Relaxed structures from a DFT study of interstitial H near the interface of Si3N4 on the polar faces of Al0.25Ga0.75N

They can include metastable forms and reference structures, such as a clean host or a free molecule. Learned potentials proposed many of the starting structures, and made any amorphous part.

A periodic cell (Al20Ga55H22N146Si50, net moment 1 μB), relaxed in r2SCAN:
293
Lattice="11.4786 0 0 -0.4415 11.4701 0 -0.3003 -0.2072 23.7841" pbc="T T T"
H 7.253 10.324 0.014
N 10.195 1.201 0.464
N 0.041 6.635 0.531
N 9.17 4.411 0.673
N 6.983 1.985 0.77
N 3.826 2.719 0.829
N 0.745 3.523 0.833
N 6.085 5.03 0.762
N 2.12 8.902 0.83
N 10.557 9.684 0.81
N 4.299 11.083 0.772
N 1.631 0.42 0.935
N 3.097 5.808 0.936
N 8.298 7.375 0.912
N 5.237 8.045 0.901
N 7.46 10.427 0.997
Ga 8.735 2.5 1.237
Al 0.399 1.681 1.347
Ga 10.136 7.86 1.323
Al 9.244 10.972 1.301
Ga 6.531 0.285 1.419
Ga 3.353 0.897 1.432
Ga 5.683 3.191 1.393
Ga 10.946 4.876 1.395
Ga 7.832 5.576 1.44
Al 4.758 6.273 1.442
Ga 1.787 7.053 1.367
Al 0.834 10.192 1.402
Ga 2.573 4.101 1.451
Ga 6.98 8.636 1.536
Ga 3.895 9.334 1.487
N 8.781 2.521 3.245
N 9.222 10.944 3.219
N 0.352 1.76 3.263
N 10.959 4.85 3.307
N 10.096 7.847 3.285
N 0.856 10.08 3.313
N 6.519 0.214 3.365
N 3.484 0.96 3.377
N 5.654 3.326 3.35
N 2.568 4.062 3.4
N 7.817 5.553 3.364
N 4.816 6.333 3.365
N 1.731 7.117 3.365
N 6.939 8.619 3.445
N 3.889 9.326 3.412
Ga 1.677 0.45 3.91
Ga 10.09 1.249 3.931
Ga 6.992 2.021 3.926
Ga 9.196 4.291 3.944
Al 3.034 5.833 3.917
Ga 10.54 9.656 3.917
Ga 3.895 2.759 3.981
Ga 0.796 3.522 3.961
Al 6.079 5.061 3.964
Ga -0.038 6.612 3.981
Ga 8.326 7.348 3.967
Al 5.206 8.083 4.002
Al 2.13 8.861 3.986
Ga 7.451 10.444 3.955
Ga 4.337 11.149 4.025
N 2.99 5.85 5.846
N 1.688 0.468 5.886
N 10.091 1.236 5.887
N 6.98 1.965 5.9
N 3.887 2.756 5.926
N 0.766 3.551 5.921
N 9.246 4.306 5.9
N 6.095 5.047 5.853
N -0.035 6.562 5.937
N 8.324 7.367 5.913
N 5.178 8.136 5.885
N 2.157 8.857 5.892
N 10.531 9.66 5.873
N 7.416 10.468 5.912
N 4.363 11.134 5.981
Al 6.539 0.222 6.522
Ga 8.755 2.504 6.506
Ga 5.66 3.262 6.526
Ga 2.56 4.056 6.516
Al 10.974 4.809 6.519
Ga 7.863 5.555 6.478
Ga 4.764 6.325 6.507
Al 1.714 7.102 6.483
Ga 10.113 7.881 6.51
Ga 6.96 8.661 6.472
Al 3.882 9.373 6.515
Ga 0.827 10.155 6.54
Ga 9.207 10.926 6.53
Ga 3.447 0.969 6.555
Ga 0.379 1.743 6.552
N 6.531 0.225 8.432
N 10.978 4.803 8.427
N 7.808 5.562 8.429
N 1.716 7.105 8.38
N 6.919 8.652 8.435
N 3.914 9.335 8.412
N 3.42 1.007 8.524
N 0.414 1.708 8.531
N 8.749 2.513 8.456
N 5.62 3.29 8.492
N 2.603 4.013 8.484
N 4.817 6.323 8.476
N 10.09 7.919 8.465
N 0.845 10.203 8.52
N 9.209 10.926 8.489
Ga 8.275 7.391 8.89
Ga 9.184 4.316 9.025
Al 6.09 5.036 9.039
Ga -0.045 6.617 9.017
Al 5.207 8.097 9.014
Ga 10.085 1.246 9.106
Ga 6.974 2.005 9.086
Al 3.888 2.761 9.096
Ga 0.832 3.524 9.128
Ga 3.009 5.819 9.08
Ga 2.146 8.867 9.107
Ga 7.428 10.429 9.069
Ga 4.306 11.141 9.058
Al 1.717 0.465 9.165
Ga 10.557 9.706 9.176
H 9.163 6.612 10.652
N 6.085 4.987 10.942
N 8.424 7.29 10.884
N 5.234 8.08 10.912
N 3.89 2.766 11
N 9.169 4.337 10.967
N 2.95 5.844 11.034
N -0.033 6.663 10.959
N 7.456 10.392 11.042
N 4.27 11.047 11.006
N 1.703 0.477 11.1
N 10.068 1.312 11.055
N 7.039 1.976 11.066
N 0.809 3.508 11.135
N 2.191 8.808 11.082
N 10.59 9.812 11.213
Ga 10.965 4.87 11.541
Ga 6.472 0.162 11.589
Al 8.785 2.581 11.583
Ga 5.649 3.204 11.634
Ga 4.755 6.27 11.556
Ga 6.955 8.632 11.581
Al 3.935 9.27 11.604
Ga 3.489 0.975 11.707
Al 0.352 1.718 11.655
Ga 7.752 5.518 11.676
Al 1.673 7.077 11.677
Ga 10.225 8.018 11.688
Ga 2.594 4.059 11.784
Ga 9.145 11.05 11.782
Ga 0.983 10.152 11.879
H 0.231 1.532 13.234
H 3.796 1.141 13.297
N 6.101 -0.009 13.42
N 8.941 2.947 13.394
N 5.011 6.099 13.448
N 6.995 8.244 13.424
N 10.799 5.2 13.469
N 8.08 5.762 13.534
N 10.004 7.815 13.529
N 1.397 7.157 13.551
N 4.072 8.685 13.552
N 5.569 3.14 13.718
N 2.947 4.276 13.658
N 9.017 0.01 13.829
N 1.601 9.837 13.825
H 6.542 3.379 13.943
H -0.011 4.528 13.884
H 4.279 9.619 13.947
Si 9.163 4.555 13.959
Si 8.405 7.409 14.025
Si 5.49 7.604 14.043
Si -0.196 6.829 14.142
Si 4.552 4.646 14.21
H 0.443 2.645 14.299
Si 2.394 8.345 14.322
Si 5.569 1.329 14.431
H 9.32 10.982 14.371
Si 6.954 11.199 14.501
Si 8.827 1.727 14.582
N 0.551 3.385 15.009
N 7.238 1.395 15.142
Si 2.173 3.894 15.124
Si 0.903 10.601 15.115
N 1.522 0.804 15.375
N 10.675 10.638 15.534
N 9.208 4.312 15.623
N 3.372 2.732 15.704
N 5.697 7.653 15.749
N 8.466 7.858 15.721
N 4.647 0.448 15.769
N 10.092 1.832 15.777
N 6.586 10.173 15.787
N 4.71 4.832 15.939
N -0.379 6.786 15.883
Si 10.624 3.448 16.044
N 2.814 8.04 16.006
Si -0.103 0.8 16.137
Si 3.019 1.173 16.145
H 9.049 5.104 16.232
N 1.951 5.251 16.247
Si 7.038 8.59 16.305
Si 4.377 7.923 16.749
Si 4.541 3.34 16.836
Si 9.809 7.583 16.761
N 1.29 10.018 16.755
Si 5.265 10.86 16.782
H 6.421 2.058 16.918
Si 0.505 5.743 17.019
Si 3.446 5.392 17.052
Si -0.361 10.194 17.157
N 4.249 9.567 17.389
N 11.082 4.204 17.479
Si 2.513 9.159 17.459
N 5.696 2.36 17.576
H 6.816 6.041 17.692
N 2.588 1.352 17.789
N 10.303 8.914 17.799
N -0.144 0.311 17.861
N 9.401 6.43 17.946
N 6.852 0.118 18.03
N 3.494 4.001 18.049
N 4.062 6.697 17.95
N 7.084 8.765 18.013
H 2.031 0.617 18.198
N 0.609 6.744 18.448
H 8.742 2.138 18.508
Si 7.929 5.988 18.654
Si 7.371 10.36 18.739
Si 2.67 2.733 18.792
Si 10.063 3.882 18.917
Si 5.913 1.276 19.009
N 9.643 2.203 18.974
N 8.357 4.425 19.199
Si 10.57 6.509 19.233
N 2.109 8.846 19.191
Si 10.362 0.682 19.278
N 8.978 10.669 19.36
Si 10.11 9.295 19.503
Si 6.501 8.123 19.579
Si 4.277 6.275 19.677
N 4.976 -0.065 19.807
N 1.297 3.027 19.82
Si 1.609 7.266 19.8
N 10.931 4.976 19.937
N 3.814 2.301 19.973
N 5.426 4.901 20.012
N 2.569 5.857 20.129
N 7.499 6.86 20.103
N 4.893 7.922 20.126
N 6.4 2.475 20.229
N 9.9 7.77 20.174
N 6.638 9.753 20.175
Si 7.111 4.042 20.296
N 2.14 0.319 20.361
Si 1.718 10.064 20.436
Si 1.127 4.651 20.473
N -0.028 9.888 20.454
Si 3.773 0.742 20.649
Si 4.894 3.37 20.61
Si 4.78 9.738 20.659
Si 1.125 1.595 20.907
N 10.986 0.935 20.991
H -0.386 10.704 20.968
Si 8.695 7.373 21.327
N 0.708 7.367 21.412
H 0.169 8.233 21.374
N 3.137 9.878 21.529
Si 7.26 10.097 21.774
N 8.364 0.285 22.006
N 7.345 4.323 22.032
N 0.776 4.829 22.183
N 9.546 6.029 22.212
N 8.206 8.749 22.173
H 7.561 0.832 22.341
N 4.07 0.945 22.326
N 4.504 3.65 22.263
N 5.528 10.15 22.26
Si 9.807 1.255 22.375
N 1.665 2.297 22.391
N 10.105 3.037 22.37
H 5.47 6.141 22.385
Si -0.162 6.243 22.502
Si 8.955 4.405 22.686
Si 5.761 4.753 22.795
Si 4.047 10.831 22.81
Si 3.419 2.415 22.895
Si 0.366 3.35 22.895
H 1.896 8.674 23.592
H 10.206 9.454 23.569
H 7.938 7.326 23.685
H 4.967 7.896 23.664

A periodic cell (Al20Ga55H22N146Si50, charge -1), relaxed in r2SCAN:
293
Lattice="11.4786 0 0 -0.4415 11.4701 0 -0.3003 -0.2072 23.7841" pbc="T T T"
H 7.262 10.329 0.01
N 10.198 1.2 0.463
N 0.043 6.633 0.53
N 9.173 4.409 0.67
N 6.991 1.978 0.762
N 3.833 2.715 0.827
N 0.751 3.521 0.829
N 6.089 5.028 0.759
N 2.128 8.9 0.826
N 10.563 9.685 0.806
N 4.306 11.08 0.774
N 1.639 0.417 0.921
N 3.103 5.809 0.912
N 8.302 7.374 0.904
N 5.243 8.045 0.896
N 7.467 10.426 0.994
Ga 8.739 2.499 1.239
Al 0.407 1.675 1.344
Ga 10.139 7.861 1.321
Al 9.248 10.971 1.305
Ga 6.538 0.282 1.426
Ga 3.358 0.894 1.434
Ga 5.691 3.186 1.391
Ga 2.584 4.104 1.445
Ga 10.951 4.873 1.391
Ga 7.835 5.576 1.436
Al 4.76 6.273 1.439
Ga 1.795 7.05 1.365
Al 0.843 10.19 1.4
Ga 6.986 8.636 1.534
Ga 3.902 9.331 1.494
N 8.79 2.516 3.237
N 9.224 10.944 3.217
N 0.359 1.748 3.253
N 5.665 3.317 3.341
N 10.967 4.846 3.295
N 10.104 7.848 3.273
N 0.868 10.077 3.306
N 6.529 0.209 3.368
N 3.492 0.954 3.375
N 2.583 4.061 3.386
N 7.821 5.55 3.351
N 4.818 6.333 3.355
N 1.738 7.113 3.354
N 6.946 8.617 3.437
N 3.898 9.321 3.416
Ga 1.686 0.444 3.92
Ga 10.097 1.247 3.941
Ga 7.002 2.016 3.939
Ga 0.812 3.513 3.945
Ga 9.201 4.289 3.941
Al 3.039 5.832 3.929
Ga 10.55 9.66 3.913
Ga 3.905 2.755 3.983
Al 6.08 5.057 3.957
Ga -0.032 6.612 3.98
Ga 8.332 7.346 3.966
Al 5.219 8.078 4.015
Al 2.137 8.854 3.995
Ga 7.457 10.433 3.973
Ga 4.346 11.144 4.036
N 6.084 5.039 5.829
N 2.989 5.846 5.847
N 10.542 9.677 5.85
N 1.7 0.46 5.884
N 10.096 1.241 5.888
N 6.995 1.961 5.903
N 3.898 2.747 5.92
N 0.791 3.53 5.882
N 9.254 4.306 5.876
N -0.035 6.56 5.917
N 8.338 7.361 5.889
N 5.196 8.127 5.891
N 2.164 8.847 5.895
N 7.425 10.453 5.919
N 4.373 11.127 5.984
Al 6.555 0.213 6.538
Ga 8.769 2.522 6.537
Ga 5.671 3.261 6.534
Ga 2.571 4.048 6.522
Al 10.998 4.788 6.494
Ga 7.857 5.556 6.474
Ga 4.768 6.318 6.522
Al 1.703 7.091 6.511
Ga 10.117 7.896 6.506
Ga 6.989 8.632 6.528
Al 3.896 9.359 6.529
Ga 0.834 10.147 6.55
Ga 9.214 10.928 6.543
Ga 3.457 0.964 6.564
Ga 0.389 1.739 6.556
N 11.07 4.715 8.347
N 6.545 0.217 8.438
N 7.732 5.533 8.367
N 1.681 7.086 8.394
N 10.129 8.023 8.408
N 3.924 9.321 8.417
N 3.431 0.998 8.524
N 0.429 1.682 8.525
N 8.768 2.553 8.47
N 5.624 3.269 8.489
N 2.632 3.998 8.479
N 4.797 6.317 8.477
N 6.969 8.604 8.463
N 0.869 10.204 8.518
N 9.209 10.953 8.492
Al 6.078 5.027 9.037
Ga 8.402 7.284 9.042
Al 5.238 8.083 9.031
Ga 10.081 1.274 9.108
Ga 7.004 2.012 9.089
Al 3.905 2.75 9.103
Ga 0.861 3.501 9.116
Ga 9.231 4.446 9.06
Ga 2.988 5.821 9.088
Ga -0.162 6.572 9.05
Ga 2.142 8.836 9.11
Ga 7.437 10.391 9.079
Ga 4.317 11.128 9.062
Al 1.73 0.453 9.169
Ga 10.568 9.731 9.168
H 9.659 6.09 9.602
N 6.128 5.003 10.94
N 5.205 8.09 10.922
N 3.904 2.764 11.005
N 9.179 4.27 11.004
N 2.97 5.84 11.043
N 0.017 6.654 10.99
N 8.313 7.416 10.966
N 7.428 10.42 11.047
N 4.262 11.05 11.006
N 1.693 0.458 11.101
N 10.073 1.292 11.062
N 7.034 1.976 11.069
N 0.818 3.497 11.128
N 2.182 8.81 11.086
N 10.562 9.755 11.203
Ga 10.955 4.875 11.519
Ga 6.464 0.17 11.583
Al 8.781 2.559 11.598
Ga 5.674 3.235 11.622
Ga 7.871 5.624 11.578
Ga 4.787 6.272 11.551
Ga 10.098 7.894 11.598
Ga 6.97 8.613 11.575
Al 3.926 9.27 11.603
Ga 3.482 0.97 11.709
Al 0.353 1.713 11.652
Al 1.685 7.073 11.689
Ga 9.136 11.019 11.738
Ga 2.599 4.059 11.775
Ga 0.94 10.116 11.858
H 0.236 1.521 13.232
H 3.754 1.133 13.295
N 6.088 -0.002 13.419
N 8.929 2.932 13.41
N 10.787 5.2 13.462
N 8.067 5.772 13.508
N 5.002 6.11 13.457
N 9.991 7.822 13.503
N 6.97 8.294 13.472
N 1.4 7.148 13.567
N 4.054 8.692 13.566
N 5.572 3.141 13.729
N 2.949 4.27 13.658
N 9.011 -0.007 13.815
N 1.574 9.832 13.822
H 6.545 3.388 13.946
H -0.019 4.535 13.87
Si 9.139 4.561 13.934
Si 8.392 7.416 14.003
Si 5.484 7.617 14.048
H 4.26 9.629 13.953
Si -0.216 6.84 14.113
Si 4.552 4.654 14.207
H 0.436 2.649 14.293
Si 2.381 8.345 14.322
Si 5.588 1.335 14.435
H 9.31 10.962 14.357
Si 6.946 11.175 14.484
Si 8.824 1.71 14.581
N 0.547 3.379 15.011
Si 2.168 3.894 15.117
Si 0.891 10.602 15.112
N 7.241 1.373 15.152
N 1.518 0.804 15.381
N 10.665 10.646 15.54
N 9.196 4.321 15.608
N 3.363 2.734 15.712
N 8.462 7.857 15.718
N 4.647 0.455 15.772
N 10.083 1.832 15.785
N 5.681 7.647 15.764
N 6.578 10.172 15.794
N 4.705 4.832 15.944
N -0.385 6.793 15.873
Si 10.608 3.456 16.027
N 2.802 8.046 16.018
Si -0.107 0.808 16.139
Si 3.017 1.173 16.144
H 9.05 5.123 16.206
N 1.946 5.248 16.249
Si 7.03 8.584 16.293
Si 9.803 7.584 16.748
Si 4.535 3.342 16.836
Si 4.366 7.927 16.755
N 1.282 10.026 16.758
Si 5.262 10.861 16.777
H 6.414 2.056 16.915
Si 0.496 5.75 17.003
Si 3.44 5.391 17.052
Si -0.369 10.198 17.157
N 4.242 9.574 17.397
N 11.069 4.207 17.469
Si 2.505 9.164 17.454
N 5.694 2.362 17.578
H 6.808 6.045 17.691
N 2.591 1.347 17.794
N 10.299 8.915 17.799
N -0.148 0.314 17.869
N 9.396 6.435 17.944
N 6.853 0.119 18.033
N 4.05 6.696 17.956
N 7.081 8.764 18.01
N 3.492 4.002 18.056
H 2.028 0.614 18.197
N 0.605 6.742 18.445
H 8.755 2.133 18.478
Si 7.925 5.991 18.646
Si 7.369 10.356 18.735
Si 2.666 2.731 18.791
Si 10.058 3.884 18.905
Si 5.918 1.276 19.006
N 9.635 2.203 18.983
N 8.35 4.426 19.193
Si 10.565 6.509 19.225
N 2.104 8.846 19.194
Si 10.357 0.682 19.279
N 8.974 10.668 19.365
Si 10.108 9.294 19.499
Si 6.498 8.123 19.572
Si 4.27 6.275 19.674
N 4.976 -0.061 19.809
N 1.288 3.025 19.818
Si 1.603 7.264 19.795
N 10.923 4.975 19.933
N 3.799 2.305 19.985
N 5.422 4.902 20.015
N 2.562 5.856 20.131
N 7.496 6.859 20.101
N 4.891 7.921 20.128
N 6.394 2.477 20.227
N 9.9 7.768 20.173
N 6.635 9.752 20.173
Si 7.106 4.044 20.291
N 2.138 0.316 20.365
Si 1.715 10.061 20.438
Si 1.119 4.651 20.466
N -0.031 9.886 20.459
Si 3.771 0.742 20.65
Si 4.89 3.37 20.608
Si 4.779 9.737 20.657
Si 1.123 1.595 20.905
N 10.983 0.934 20.997
H -0.39 10.701 20.971
Si 8.693 7.371 21.321
N 0.705 7.367 21.415
H 0.165 8.232 21.375
N 3.136 9.877 21.531
Si 7.259 10.094 21.77
N 8.364 0.283 22.011
N 7.345 4.322 22.029
N 0.771 4.828 22.179
N 9.545 6.028 22.212
N 8.206 8.747 22.171
N 4.07 0.941 22.328
N 4.506 3.647 22.264
N 5.529 10.148 22.26
H 7.563 0.822 22.363
Si 9.804 1.256 22.374
N 1.666 2.297 22.389
N 10.105 3.036 22.37
H 5.466 6.139 22.385
Si -0.163 6.242 22.5
Si 8.955 4.404 22.684
Si 5.762 4.751 22.793
Si 4.049 10.828 22.811
Si 3.421 2.413 22.893
Si 0.368 3.349 22.893
H 1.909 8.672 23.589
H 10.21 9.458 23.566
H 7.943 7.328 23.678
H 4.971 7.901 23.66

A periodic cell (Al20Ga55H22N146Si50, charge -1), relaxed in r2SCAN:
293
Lattice="11.4786 0 0 -0.4415 11.4701 0 -0.3003 -0.2072 23.7841" pbc="T T T"
H 7.27 10.335 0.01
N 10.201 1.196 0.466
N 0.043 6.629 0.531
N 9.176 4.404 0.672
N 6.991 1.977 0.76
N 3.834 2.711 0.828
N 0.751 3.516 0.831
N 6.091 5.024 0.758
N 2.126 8.898 0.828
N 10.567 9.68 0.809
N 4.305 11.079 0.773
N 1.639 0.413 0.933
N 3.1 5.802 0.925
N 8.306 7.37 0.904
N 5.243 8.041 0.891
N 7.47 10.426 0.995
Ga 8.739 2.493 1.239
Ga 10.142 7.857 1.324
Al 9.254 10.965 1.308
Ga 6.537 0.281 1.423
Ga 3.36 0.892 1.441
Al 0.408 1.674 1.352
Ga 5.691 3.184 1.391
Ga 2.582 4.095 1.45
Ga 10.955 4.87 1.393
Ga 7.837 5.572 1.435
Al 4.761 6.268 1.437
Ga 1.792 7.048 1.367
Al 0.843 10.187 1.411
Ga 6.987 8.633 1.526
Ga 3.901 9.329 1.488
N 8.791 2.506 3.237
N 9.235 10.934 3.219
N 0.362 1.75 3.264
N 5.665 3.317 3.341
N 10.972 4.844 3.298
N 10.106 7.841 3.276
N 0.866 10.074 3.319
N 6.526 0.21 3.363
N 3.494 0.952 3.383
N 2.579 4.049 3.39
N 7.829 5.544 3.35
N 4.821 6.327 3.351
N 1.733 7.114 3.355
N 6.949 8.615 3.429
N 3.897 9.319 3.406
Ga 1.688 0.442 3.928
Ga 10.101 1.238 3.939
Ga 6.997 2.016 3.94
Ga 9.209 4.279 3.935
Al 3.035 5.825 3.912
Ga 10.551 9.644 3.933
Ga 3.91 2.753 3.994
Ga 0.809 3.514 3.963
Al 6.088 5.055 3.959
Ga -0.034 6.608 3.99
Ga 8.334 7.343 3.963
Al 5.218 8.077 4
Al 2.142 8.853 3.998
Ga 7.458 10.438 3.958
Ga 4.346 11.137 4.041
N 6.107 5.046 5.831
N 2.973 5.835 5.817
N 1.702 0.455 5.894
N 10.104 1.223 5.886
N 6.987 1.967 5.902
N 3.907 2.751 5.932
N 0.779 3.536 5.912
N 9.27 4.284 5.868
N -0.038 6.556 5.934
N 8.336 7.36 5.885
N 5.195 8.126 5.866
N 2.174 8.846 5.898
N 10.542 9.644 5.881
N 7.429 10.471 5.896
N 4.375 11.12 5.987
Al 6.553 0.22 6.535
Ga 8.767 2.496 6.512
Ga 2.572 4.047 6.524
Al 10.987 4.796 6.518
Ga 7.887 5.545 6.464
Ga 4.752 6.313 6.485
Al 1.714 7.09 6.493
Ga 6.979 8.653 6.483
Ga 9.216 10.912 6.541
Ga 3.466 0.962 6.573
Ga 0.391 1.732 6.56
Ga 5.679 3.286 6.566
Ga 10.098 7.866 6.551
Al 3.913 9.346 6.551
Ga 0.84 10.136 6.559
N 6.539 0.24 8.435
N 11.01 4.779 8.413
N 7.897 5.497 8.36
N 4.718 6.284 8.393
N 1.698 7.096 8.379
N 6.967 8.695 8.393
N 3.964 9.29 8.436
N 3.439 0.999 8.531
N 0.426 1.69 8.529
N 8.771 2.484 8.452
N 5.649 3.342 8.515
N 2.603 3.986 8.481
N 10.075 7.899 8.485
N 0.859 10.182 8.528
N 9.229 10.916 8.49
Ga 9.218 4.294 9.015
Ga -0.062 6.607 9.028
Ga 8.215 7.323 9.044
Ga 10.097 1.228 9.11
Ga 6.974 2.03 9.092
Al 3.923 2.771 9.104
Ga 0.846 3.506 9.132
Al 6.14 5.19 9.095
Ga 2.991 5.804 9.073
Al 5.326 7.972 9.082
Ga 2.185 8.843 9.112
Ga 7.434 10.426 9.069
Ga 4.324 11.106 9.064
Al 1.732 0.448 9.169
Ga 10.559 9.671 9.181
H 6.519 6.79 9.691
N 9.193 4.313 10.948
N 3.898 2.76 11.007
N 6.119 4.96 11.007
N 2.968 5.84 11.034
N -0.009 6.64 10.956
N 8.385 7.395 10.964
N 5.178 8.121 10.98
N 7.432 10.405 11.04
N 4.258 11.06 11.011
N 1.69 0.457 11.1
N 10.072 1.296 11.057
N 7.043 1.97 11.07
N 0.818 3.494 11.136
N 2.173 8.808 11.09
N 10.565 9.759 11.211
Ga 10.964 4.868 11.52
Ga 6.468 0.159 11.583
Al 8.784 2.58 11.576
Ga 5.669 3.212 11.64
Ga 7.852 5.629 11.582
Ga 4.792 6.277 11.565
Ga 10.116 7.906 11.614
Ga 6.981 8.586 11.566
Al 3.911 9.29 11.628
Ga 3.479 0.974 11.707
Al 0.354 1.708 11.655
Al 1.677 7.068 11.675
Ga 9.13 11.021 11.739
Ga 2.608 4.061 11.775
Ga 0.939 10.119 11.858
H 0.232 1.512 13.235
H 3.748 1.132 13.296
N 6.093 -0.003 13.421
N 8.94 2.943 13.389
N 10.792 5.2 13.455
N 8.077 5.774 13.508
N 4.993 6.115 13.474
N 10.003 7.825 13.515
N 6.981 8.289 13.468
N 1.399 7.144 13.557
N 4.049 8.701 13.588
N 5.568 3.128 13.748
N 2.952 4.269 13.66
N 9.017 -0.005 13.805
N 1.57 9.826 13.824
H -0.015 4.532 13.865
Si 9.146 4.565 13.934
H 6.543 3.377 13.956
Si 8.4 7.418 14.007
Si 5.485 7.624 14.049
H 4.25 9.634 13.986
Si -0.21 6.838 14.119
Si 4.554 4.653 14.214
H 0.44 2.648 14.291
Si 2.381 8.34 14.324
H 9.316 10.967 14.349
Si 5.593 1.333 14.438
Si 6.953 11.176 14.483
Si 8.831 1.715 14.563
N 0.549 3.381 15.007
N 7.252 1.376 15.146
Si 2.171 3.892 15.118
Si 0.89 10.598 15.113
N 1.518 0.801 15.381
N 10.665 10.643 15.54
N 9.201 4.317 15.605
N 3.361 2.732 15.716
N 8.466 7.855 15.722
N 4.651 0.454 15.774
N 10.087 1.831 15.773
N 5.686 7.65 15.766
N 6.585 10.173 15.794
N -0.381 6.786 15.876
Si 10.612 3.453 16.025
N 4.707 4.829 15.951
N 2.798 8.039 16.022
Si -0.108 0.804 16.136
Si 3.018 1.17 16.145
H 9.047 5.116 16.206
N 1.949 5.245 16.252
Si 7.034 8.584 16.296
Si 4.535 3.338 16.838
Si 9.807 7.58 16.751
Si 4.367 7.924 16.754
N 1.282 10.024 16.76
Si 5.264 10.858 16.777
H 6.416 2.056 16.917
Si 0.499 5.745 17.007
Si 3.443 5.388 17.055
Si -0.369 10.197 17.158
N 4.242 9.571 17.394
N 11.071 4.201 17.47
Si 2.505 9.16 17.455
N 5.695 2.359 17.58
H 6.81 6.042 17.691
N 2.592 1.343 17.795
N 10.302 8.911 17.8
N -0.151 0.313 17.867
N 9.399 6.43 17.946
N 6.855 0.116 18.034
N 4.053 6.694 17.958
N 7.084 8.762 18.012
N 3.492 3.999 18.059
H 2.032 0.607 18.199
N 0.607 6.737 18.448
H 8.752 2.13 18.484
Si 7.927 5.987 18.647
Si 7.371 10.354 18.736
Si 2.666 2.727 18.792
Si 10.059 3.88 18.906
Si 5.918 1.272 19.007
N 9.636 2.199 18.985
N 8.351 4.422 19.193
Si 10.567 6.505 19.227
N 2.105 8.842 19.195
Si 10.357 0.679 19.28
N 8.976 10.664 19.367
Si 10.11 9.29 19.501
Si 6.5 8.12 19.573
Si 4.272 6.272 19.676
N 4.977 -0.065 19.81
N 1.29 3.021 19.82
Si 1.605 7.261 19.797
N 10.925 4.97 19.934
N 3.801 2.301 19.985
N 5.424 4.899 20.017
N 2.564 5.853 20.134
N 7.497 6.856 20.102
N 4.893 7.918 20.129
N 6.395 2.473 20.229
N 9.902 7.764 20.175
N 6.637 9.75 20.175
Si 7.108 4.04 20.292
N 2.139 0.312 20.366
Si 1.716 10.057 20.439
Si 1.121 4.646 20.468
N -0.029 9.882 20.46
Si 3.772 0.739 20.65
Si 4.89 3.367 20.609
Si 4.781 9.734 20.658
Si 1.124 1.591 20.907
N 10.985 0.93 20.998
H -0.389 10.698 20.972
Si 8.694 7.367 21.322
N 0.706 7.363 21.417
H 0.166 8.227 21.377
N 3.138 9.873 21.532
Si 7.26 10.09 21.772
N 8.365 0.279 22.013
N 7.348 4.317 22.029
N 0.772 4.823 22.181
N 9.546 6.024 22.212
N 8.207 8.742 22.172
N 4.072 0.939 22.327
N 4.506 3.645 22.265
N 5.53 10.145 22.261
H 7.565 0.82 22.364
Si 9.806 1.252 22.376
N 1.667 2.292 22.391
N 10.107 3.031 22.372
H 5.473 6.136 22.385
Si -0.162 6.237 22.501
Si 8.957 4.399 22.685
Si 5.764 4.747 22.792
Si 4.049 10.826 22.811
Si 3.422 2.409 22.895
Si 0.369 3.344 22.895
H 1.899 8.673 23.591
H 10.22 9.451 23.569
H 7.95 7.322 23.678
H 4.969 7.895 23.655
